Relaxed structures: amorphous Si13Ge5Se82

A learned potential made each cell by melting and quenching, and DFT then relaxed it at 0 K.

A cell of the glass, with its volume free (5 Ge, 82 Se and 13 Si atoms), relaxed in r2SCAN+rVV10:
100
Lattice="14.3939 0 0 0 14.3939 0 0 0 14.3939" pbc="T T T"
Se 11.151 10.301 0.225
Se 6.423 0.971 0.488
Se 2.635 11.41 0.481
Se 7.999 9.997 0.579
Se 5.716 10.43 1.049
Se 7.932 13.613 0.99
Ge 3.394 13.56 1.112
Se 9.864 6.826 1.204
Se 2.715 7.266 1.575
Se 1.484 0.506 1.716
Se 2.559 2.553 1.804
Se 12.438 2.687 1.794
Se 7.4 4.173 1.778
Ge 6.003 6.08 1.847
Se 0.732 11.601 1.886
Se 13.393 8.294 1.966
Si 8.564 8.436 2.182
Se 13.086 4.836 2.377
Si 11.741 9.844 2.392
Ge 6.445 12.284 2.362
Se 10.534 12.971 2.596
Se 3.852 5.573 2.76
Se 10.345 2.47 2.899
Se 4.589 13.493 3.156
Se 6.799 7.697 3.405
Se 12.45 11.764 3.471
Se 1.173 10.176 3.714
Se 10.066 9.116 3.764
Se 0.417 4.816 4.04
Ge 10.414 0.451 4.132
Se 3.564 2.523 4.056
Se 6.976 3.899 4.13
Se 6.669 1.563 4.305
Se 7.59 11.52 4.322
Se 13.5 2.137 4.947
Se 2.519 0.845 5.213
Se 5.702 10.769 5.458
Se 2.188 11.334 5.478
Se 8.524 0.791 5.558
Se 12.022 6.89 5.621
Se 12.19 0.23 5.679
Si 14.012 5.849 5.972
Se 1.352 7.359 6.215
Se 0.317 12.472 6.397
Se 0.806 1.915 6.489
Se 8.107 7.036 6.727
Se 13.123 10.82 6.762
Se 5.097 12.62 6.82
Se 9.957 3.992 6.887
Se 5.807 4.189 7.12
Se 4.609 7.785 7.341
Se 3.454 4.16 7.435
Si 11.498 5.611 7.471
Si 2.847 6.369 7.637
Se 9.49 10.046 7.622
Se 13.533 4.658 7.878
Si 6.259 6.301 7.868
Se 10.69 2.282 8.297
Se 10.61 13.309 8.49
Si 9.111 7.997 8.551
Se 3.111 0.641 8.773
Se 8.287 13.597 8.783
Se 5.423 11.686 8.943
Se 12.999 10.522 9.137
Si 10.795 11.113 9.159
Se 10.909 6.825 9.343
Se 3.248 10.969 9.515
Se 2.027 5.97 9.698
Se 0.508 7.813 9.875
Se 14.014 14.205 9.936
Se 5.079 0.905 10.073
Se 6.766 6.074 10.072
Se 9.287 2.671 10.181
Se 7.557 8.303 10.215
Si 1.839 14.246 10.49
Se 5.314 3.181 10.646
Se 8.13 13.714 11.129
Se 10.357 10.716 11.367
Se 2.682 12.299 11.372
Se 13.019 3.144 11.515
Se 8.101 11.434 11.641
Si 14.006 1.105 11.832
Ge 10.829 2.313 11.936
Si 0.918 8.058 12.102
Se 1.842 1.324 12.244
Se 10.995 14.354 12.427
Se 3.15 8.431 12.464
Se 14.139 9.894 12.807
Se 5.016 3.533 12.938
Se 8.284 4.82 12.998
Se 12.257 6.699 13.106
Se 2.932 4.627 13.29
Se 9.301 6.956 13.324
Se 0.235 6.281 13.361
Se 13.048 0.079 13.626
Se 4.774 14.232 13.68
Se 9.799 3.293 13.861
Si 3.602 6.746 13.926
Se 5.847 7.004 14.055
Si 12.747 8.692 14.177

A cell of the glass, with its volume free (5 Ge, 82 Se and 13 Si atoms), relaxed in r2SCAN+rVV10:
100
Lattice="14.6058 0 0 0 14.6058 0 0 0 14.6058" pbc="T T T"
Ge 4.268 5.293 0.247
Se 13.955 13.556 0.203
Si 11.805 7.278 0.297
Se 9.073 11.701 0.347
Se 6.365 1.808 0.423
Se 6.856 10.8 0.52
Se 13.912 6.514 0.745
Si 8.45 13.884 0.709
Se 0.351 2.856 0.852
Se 12.06 9.412 1.102
Se 3.834 3.468 1.74
Se 10.106 6.57 1.666
Se 4.359 6.958 1.94
Se 3.829 10.271 2.157
Se 3.876 12.754 2.184
Se 13.007 14.395 2.202
Ge 6.835 1.531 2.753
Si 10.814 8.445 2.771
Si 0.302 3.681 2.998
Se 8.273 14.264 2.976
Si 3.404 5.237 3.106
Se 1.774 9.812 3.101
Se 12.005 12.464 3.071
Se 7.615 3.69 3.429
Se 1.189 5.748 3.378
Se 9.225 9.925 3.477
Se 2.116 13.344 3.493
Se 12.734 3.665 3.612
Se 1.447 2.157 4.25
Se 5.136 1.384 4.432
Se 12.131 7.855 4.569
Se 13.336 11.686 4.843
Si 5.941 3.468 4.991
Se 2.255 8.509 4.995
Se 4.381 5.123 5.168
Se 8.57 8.534 5.285
Se 12.032 0.646 5.55
Se 3.101 13.387 5.678
Se 9.717 4.808 5.82
Se 13.16 4.25 5.874
Se 9.731 12.061 6.213
Ge 11.941 12.989 6.249
Ge 0.618 3.106 6.265
Si 10.61 8.15 6.262
Se 5.355 10.377 6.696
Ge 3.01 9.919 6.768
Se 7.164 14.489 6.836
Se 1.793 11.955 6.998
Se 8.809 3.084 7.05
Se 6.542 3.726 7.185
Se 1.872 4.82 7.412
Se 14.233 7.645 7.425
Se 5.911 8.214 7.462
Si 12.967 0.816 7.637
Se 10.347 6.322 7.588
Se 0.599 1.217 7.742
Se 11.256 9.786 7.785
Se 9.067 13.615 7.898
Se 5.374 13.689 8.169
Se 14.544 5.514 8.522
Se 2.55 8.282 8.47
Se 12.684 13.327 8.508
Se 11.945 2.64 8.616
Se 4.354 0.973 9.075
Se 12.853 8.532 9.104
Se 4.735 8.248 9.47
Se 8.025 10.653 9.818
Se 7.88 8.398 10.343
Se 9.034 0.818 10.547
Si 11.005 2.043 10.579
Se 2.1 12.745 10.675
Se 10.178 4.183 11.013
Se 6.963 3.069 11.062
Se 5.37 1.306 11.172
Se 6.279 11.532 11.242
Se 9.754 13.307 11.305
Se 6.073 5.19 11.605
Se 0.063 12.627 11.613
Se 1.719 9.304 11.677
Se 12.515 1.087 11.991
Se 3.338 3.562 12.105
Se 13.917 4.514 12.17
Se 1.702 1.861 12.279
Se 14.353 10.192 12.306
Se 3.664 13.341 12.432
Si 11.688 4.921 12.52
Se 11.301 7.18 12.66
Se 8.27 8.625 12.675
Si 11.021 14.237 12.938
Si 6.517 10.049 12.982
Se 2.567 5.53 13.226
Se 4.808 8.554 13.313
Se 2.474 0.23 13.774
Se 2.836 9.72 13.801
Se 12.107 12.431 13.825
Se 6.469 5.308 13.909
Se 6.388 14.157 14.384
Se 9.937 0.824 14.533
Se 11.432 3.885 14.536
Si 13.655 4.431 14.464

A cell of the glass, with its volume free (5 Ge, 82 Se and 13 Si atoms), relaxed in r2SCAN+rVV10:
100
Lattice="14.3829 0 0 0 14.3829 0 0 0 14.3829" pbc="T T T"
Se 1.943 13.202 0.03
Se 4.981 0.977 0.083
Se 7.183 12.526 0.191
Ge 8.855 10.876 0.52
Se 12.898 0.94 0.624
Se 10.132 4.556 0.671
Se 11.728 8.32 1.064
Ge 12.297 10.639 1.087
Se 3.134 4.808 1.241
Si 3.333 0.038 1.363
Se 4.567 6.659 1.438
Se 2.654 11.324 1.367
Se 10.565 12.183 1.467
Se 1.07 7.8 1.744
Se 8.268 9.02 1.897
Se 6.337 1.16 2.021
Se 9.48 1.228 2.228
Se 13.841 4.487 2.202
Si 8.872 3.441 2.262
Se 6.595 3.489 2.256
Se 6.053 9.831 2.35
Si 1.394 5.658 2.452
Se 11.822 1.627 2.589
Se 2.405 1.625 2.702
Si 13.405 8.327 2.656
Se 4.094 12.741 2.708
Se 13.656 10.571 3.036
Se 5.544 6.342 3.619
Se 9.59 4.757 4.026
Si 5.327 8.547 4.092
Se 3.213 9.426 4.051
Se 7.299 12.563 4.182
Se 1.68 14.283 4.231
Si 13.812 5.24 4.366
Se 12.711 7.257 4.554
Se 1.671 5.484 4.731
Se 13.965 0.562 4.909
Se 10.998 12.705 5.144
Se 7.305 0.26 5.386
Se 9.441 9.538 5.397
Se 4.646 2.748 5.508
Si 8.941 11.78 5.562
Se 10.63 0.564 5.786
Se 12.634 3.86 5.751
Se 8.084 4.922 5.814
Se 4.953 0.473 5.879
Se 6.233 8.743 6.187
Si 3.072 9.712 6.331
Se 0.172 11.657 6.383
Se 14.25 2.337 6.499
Se 0.849 9.436 6.874
Se 3.912 11.689 7.132
Se 8.156 2.943 7.169
Se 4.208 7.976 7.257
Ge 5.798 3.201 7.565
Si 9.426 9.878 7.701
Se 8.309 11.866 7.765
Se 11.567 6.32 7.885
Ge 1.802 12.443 7.906
Se 11.481 0.526 7.96
Se 1.72 0.403 8.145
Se 11.539 9.88 8.61
Se 5.45 5.233 8.789
Se 8.46 8.237 8.961
Se 10.603 4.557 9.148
Se 9.522 0.075 9.241
Se 4.942 1.773 9.245
Si 10.7 7.862 9.311
Se 2.022 4.252 9.769
Se 2.223 8.361 9.769
Se 13.518 2.369 10.087
Si 4.26 3.779 10.086
Se 1.392 11.867 10.199
Si 1.028 14.113 10.225
Se 14.342 7.944 10.53
Se 5.737 10.429 10.631
Se 9.035 1.875 10.684
Se 13.223 0.119 10.752
Se 6.618 14.029 11.038
Se 11.886 4.999 11.052
Si 1.034 2.866 11.311
Se 3.418 7.034 11.261
Se 4.914 12.469 11.429
Se 11.023 7.198 11.498
Se 2.228 0.961 11.771
Se 9.96 11.968 11.786
Se 7.995 5.27 12.23
Se 4.449 4.075 12.339
Se 6.686 3.377 12.593
Se 6.094 9.168 12.57
Ge 8.27 13.447 12.663
Se 0.282 7.942 12.812
Se 9.355 9.931 12.78
Se 9.573 1.099 12.867
Se 3.878 8.495 13.047
Se 0.472 3.905 13.285
Se 0.818 10.194 13.329
Se 13.165 11.357 13.382
Se 12.783 2.724 13.51
Se 8.481 6.114 14.364

A cell of the glass, with its volume free (5 Ge, 82 Se and 13 Si atoms), relaxed in r2SCAN+rVV10:
100
Lattice="14.5155 0 0 0 14.5155 0 0 0 14.5155" pbc="T T T"
Se 11.154 9.962 0.303
Se 12.258 3.368 0.396
Se 1.257 4.673 0.419
Se 12.999 6.992 0.455
Se 2.048 8.407 0.555
Se 4.527 13.788 0.586
Se 0.46 0.773 0.736
Se 8.357 7.316 0.658
Se 5.514 9.948 0.835
Se 8.489 2.843 0.928
Se 4.67 6.163 1.206
Ge 14.408 13.059 1.379
Se 6.727 13.443 1.467
Si 4.08 8.34 1.604
Si 12.135 8.57 1.849
Se 2.97 2.766 2.387
Se 1.802 12.077 2.414
Si 8.725 8.409 2.641
Se 12.36 12.729 2.617
Se 8.596 10.675 2.764
Se 13.979 9.433 2.882
Se 11.069 1.641 3.395
Se 5.058 2.276 3.386
Se 10.734 7.692 3.415
Se 6.499 13.368 3.778
Se 2.791 13.744 3.785
Se 3.745 8.71 3.856
Se 1.46 2.995 4.125
Se 4.887 10.749 4.125
Se 7.231 7.798 4.25
Se 13.061 11.162 4.209
Se 9.966 14.271 4.228
Se 0.136 0.991 4.407
Se 5.525 4.352 4.406
Si 7.1 10.086 4.413
Se 7.808 0.498 4.911
Se 13.224 6.424 4.981
Se 12.667 2.062 5.089
Se 11.58 4.975 5.822
Se 0.864 6.098 5.874
Se 2.711 12.957 5.961
Se 7.975 10.868 6.39
Ge 6.027 3.358 6.5
Se 5.002 1.177 6.568
Se 8.413 3.095 6.559
Se 0.893 14.131 7.076
Se 10.127 6.225 7.258
Se 1.193 7.996 7.253
Se 12.196 13.753 7.419
Se 6.059 11.674 7.497
Se 4.599 9.853 7.598
Se 11.289 10.196 7.735
Se 2.045 2.535 7.841
Se 3.099 4.743 7.845
Se 14.363 3.029 8.429
Se 10.389 0.409 8.499
Se 5.332 4.445 8.528
Se 6.163 0.675 8.57
Si 12.291 11.949 8.844
Se 8.413 3.316 8.897
Se 12.844 6.891 8.869
Se 14.437 11.165 8.935
Se 5.636 8.334 9.04
Se 10.276 4.887 9.143
Se 1.217 13.135 9.172
Se 0.634 7.196 9.374
Se 10.054 9.233 9.492
Se 9.403 13.179 9.676
Se 4.809 1.661 10.199
Si 11.745 8.086 10.493
Ge 14.309 2.817 10.822
Se 11.314 12.415 10.864
Ge 5.313 9.362 11.15
Se 3.002 9.841 11.317
Se 4.074 14.247 11.439
Se 12.919 1.061 11.631
Se 1.92 2.53 11.821
Se 13.784 4.934 11.798
Se 13.293 9.175 11.798
Se 6.517 11.337 11.801
Se 10.037 2.678 11.965
Se 8.084 4.059 12.066
Se 10.524 7.052 12.147
Se 2.955 6.088 12.214
Se 6.096 7.515 12.436
Se 1.273 12.787 12.632
Si 1.333 4.561 12.654
Se 7.432 0.378 12.791
Se 8.288 10.408 13.063
Se 3.127 11.473 13.084
Si 5.208 0.488 13.281
Si 11.947 8.298 13.424
Si 7.239 2.536 13.52
Se 4.992 2.738 13.809
Se 14.023 11.823 13.885
Ge 13.021 1.272 14.033
Si 7.009 8.791 14.077
Si 10.35 2.312 14.255
Se 10.988 0.085 14.438
Si 2.756 6.331 14.478

A cell of the glass, with its volume free (5 Ge, 82 Se and 13 Si atoms), relaxed in r2SCAN+rVV10:
100
Lattice="14.6593 0 0 0 14.6593 0 0 0 14.6593" pbc="T T T"
Se 13.84 5.149 0.022
Se 6.228 5.06 0.096
Se 6.647 2.835 0.232
Se 1.554 5.188 0.2
Se 9.771 10.105 0.181
Se 0.591 13.363 0.719
Se 11.748 13.675 0.725
Se 2.018 3.059 1.049
Se 7.501 13.556 0.975
Se 2.653 12.281 1.132
Se 13.223 7.041 1.249
Se 6.346 11.545 1.159
Ge 11.133 11.496 1.538
Se 9.765 4.397 1.67
Se 7.578 8.003 1.698
Se 8.537 2.477 1.761
Se 4.718 5.313 1.926
Se 13.136 10.295 1.985
Se 3.978 9.134 2.093
Ge 5.487 7.411 2.697
Se 7.592 10.137 2.686
Se 0.435 14.563 2.705
Si 11.78 13.894 3.017
Se 5.06 1.497 3.263
Se 1.337 3.095 3.284
Se 2.215 8.108 3.331
Se 11.379 1.438 3.367
Se 10.251 12.28 3.618
Se 9.144 5.556 3.667
Se 6.78 0.096 4.037
Se 13.693 13.182 4.028
Se 5.673 12.702 4.517
Se 2.95 4.138 4.65
Se 5.477 7.223 5.097
Si 4.306 2.375 5.214
Si 3.401 8.161 5.301
Se 13.819 9.118 5.346
Se 9.56 4.099 5.418
Se 0.13 6.975 5.427
Ge 12.36 1.855 5.495
Se 0.045 1.765 5.947
Se 11.881 4.14 5.871
Se 3.635 10.39 5.878
Se 7.885 10.501 6.299
Se 3.46 0.765 6.607
Se 5.884 3.319 6.583
Si 6.645 12.434 6.575
Se 2.066 7.031 6.8
Se 10.887 7.477 6.821
Se 8.093 14.181 6.882
Se 11.783 11.224 7.068
Se 11.709 0.297 7.181
Si 12.495 9.053 7.193
Si 13.93 0.53 7.716
Ge 9.548 11.014 7.912
Se 0.438 13.221 7.87
Si 4.467 2.24 8.05
Si 4.242 10.428 8.084
Se 5.172 12.497 8.322
Se 8.009 6.162 8.518
Se 2.8 3.642 8.717
Se 4.179 5.578 8.701
Se 5.671 8.771 8.816
Se 9.005 13.148 8.827
Si 9.868 7.468 8.86
Se 10.111 3.034 9.037
Se 13.581 8.963 9.195
Se 2.345 10.342 9.328
Se 14.458 6.746 9.4
Se 14.325 1.868 9.528
Se 13.749 12.479 9.647
Se 5.655 1.298 9.738
Se 9.62 9.533 9.772
Si 9.16 4.867 10.002
Se 3.051 6.641 10.469
Se 3.694 0.238 10.556
Se 10.762 6.389 10.652
Se 11.319 0.057 11.043
Se 7.526 11.475 11.042
Si 10.582 2.196 11.117
Si 5.205 8.966 11.076
Si 13.533 0.642 11.297
Se 3.578 10.563 11.341
Se 0.05 13.374 11.633
Se 7.761 4.252 11.684
Se 14.163 6.432 11.691
Se 12.23 3.575 12.002
Se 4.846 6.912 11.993
Se 6.882 13.448 12.067
Se 8.665 2.129 12.331
Se 2.989 1.411 12.432
Se 6.834 9.7 12.482
Se 1.257 7.61 12.769
Se 13.588 1.993 13.144
Se 0.376 9.739 13.231
Se 11.443 9.81 13.211
Se 8.673 13.655 13.582
Se 3.898 12.863 13.918
Se 4.372 0.495 14.127
Ge 13.212 9.075 14.627

A cell of the glass, with its volume free (5 Ge, 82 Se and 13 Si atoms), relaxed in r2SCAN+rVV10:
100
Lattice="14.696 0 0 0 14.696 0 0 0 14.696" pbc="T T T"
Se 7.924 0.364 0.066
Se 1.517 11.773 0.11
Se 13.664 3.212 0.152
Si 11.406 3.503 0.367
Se 2.747 5.113 0.622
Se 11.613 9.832 0.706
Se 11.007 5.64 1.066
Se 4.237 8.911 1.401
Se 10.636 1.938 1.811
Se 5.184 12.643 1.93
Se 3.471 14.323 2.035
Ge 3.646 6.719 2.138
Ge 6.886 14.317 2.078
Se 8.022 11.137 2.38
Se 12.952 10.426 2.545
Se 14.2 1.599 2.849
Se 5.864 1.473 3.176
Se 8.595 13.219 3.358
Se 5.401 5.828 3.55
Se 12.138 13.456 3.543
Si 12.06 2.131 3.619
Se 1.996 7.642 3.609
Se 10.238 7.91 3.708
Se 8.746 3.656 3.782
Se 14.348 14.132 3.846
Se 2.249 3.961 4.027
Se 0.662 5.729 4.035
Se 6.977 9.895 4.088
Si 11.811 9.43 4.294
Se 7.685 1.749 4.647
Se 12.29 4.201 4.6
Se 11.22 0.466 4.949
Si 3.978 5.024 5.127
Ge 8.97 9.266 5.243
Se 2.685 0.493 5.294
Se 13.133 7.974 5.449
Se 3.646 13.034 5.371
Se 8.582 5.303 5.481
Se 10.623 10.96 5.522
Se 5.87 13.415 5.839
Si 10.601 4.477 6.161
Se 4.857 10.065 6.507
Se 5.085 3.614 6.561
Se 0.221 9.125 6.575
Se 3.153 6.534 6.653
Se 6.044 8.054 6.888
Se 13.588 1.026 7.335
Se 10.234 2.521 7.289
Se 8.293 8.547 7.412
Se 2.858 1.161 7.521
Se 11.488 5.763 7.843
Se 9.375 14.093 7.981
Se 0.428 4.296 8.084
Si 3.985 4.956 8.076
Se 3.044 9.762 8.052
Se 0.645 12.502 8.081
Ge 0.884 0.147 8.297
Se 5.824 13.406 8.252
Se 0.246 7.656 8.438
Se 7.262 0.431 8.627
Se 9.2 11.944 8.831
Si 14.067 2.478 9.039
Si 10.819 3.915 9.019
Se 2.577 11.703 9.229
Se 2.319 4.354 9.51
Se 5.437 5.478 9.763
Se 8.838 4.157 10.133
Se 0.674 1.227 10.438
Se 12.351 3.052 10.428
Se 3.903 7.182 10.442
Se 14.32 8.703 10.424
Se 5.579 8.862 10.821
Si 9.763 12.478 10.991
Se 4.171 1.788 11.128
Se 11.118 14.292 11.108
Se 4.008 14.123 11.265
Se 14.437 12.45 11.649
Se 6.442 2.092 11.679
Se 1.646 9.186 11.652
Se 10.672 6.71 12.043
Se 11.05 10.879 12.01
Se 7.758 12.603 12.064
Si 9.395 4.833 12.258
Si 12.297 12.771 12.333
Se 5.071 9.953 12.779
Se 7.347 5.442 13.134
Se 10.284 2.931 13.158
Se 3.387 6.018 13.231
Se 13.946 4.975 13.277
Se 1.658 7.732 13.44
Se 4.689 13.533 13.426
Se 6.466 3.314 13.682
Si 0.087 13.211 13.762
Se 1.248 0.488 13.924
Ge 12.188 6.458 13.888
Se 13.173 8.622 14.13
Se 8.792 12.96 14.172
Se 12.642 13.458 14.493
Se 6.103 8.988 14.694
Si 2.768 13.691 14.67
